Relaxed crystal structures

CaFeAs (Pnma), relaxed in r2SCAN:
{"group": "Pnma", "cell": {"a": 7.033, "b": 4.041, "c": 8.32}, "sites": [["Ca", "4c", 0.0437, 0.25, 0.1773], ["Fe", "4c", 0.0955, 0.25, 0.5381], ["As", "4c", 0.2557, 0.25, 0.8737]]}

ScFeAs (Pnma), relaxed in r2SCAN:
{"group": "Pnma", "cell": {"a": 6.592, "b": 3.759, "c": 7.706}, "sites": [["Sc", "4c", 0.0501, 0.25, 0.1736], ["Fe", "4c", 0.1186, 0.25, 0.5492], ["As", "4c", 0.2469, 0.25, 0.8629]]}

CaCoAs (Pnma), relaxed in r2SCAN:
{"group": "Pnma", "cell": {"a": 7.015, "b": 3.999, "c": 8.249}, "sites": [["Ca", "4c", 0.0366, 0.25, 0.1795], ["Co", "4c", 0.091, 0.25, 0.531], ["As", "4c", 0.2638, 0.25, 0.881]]}
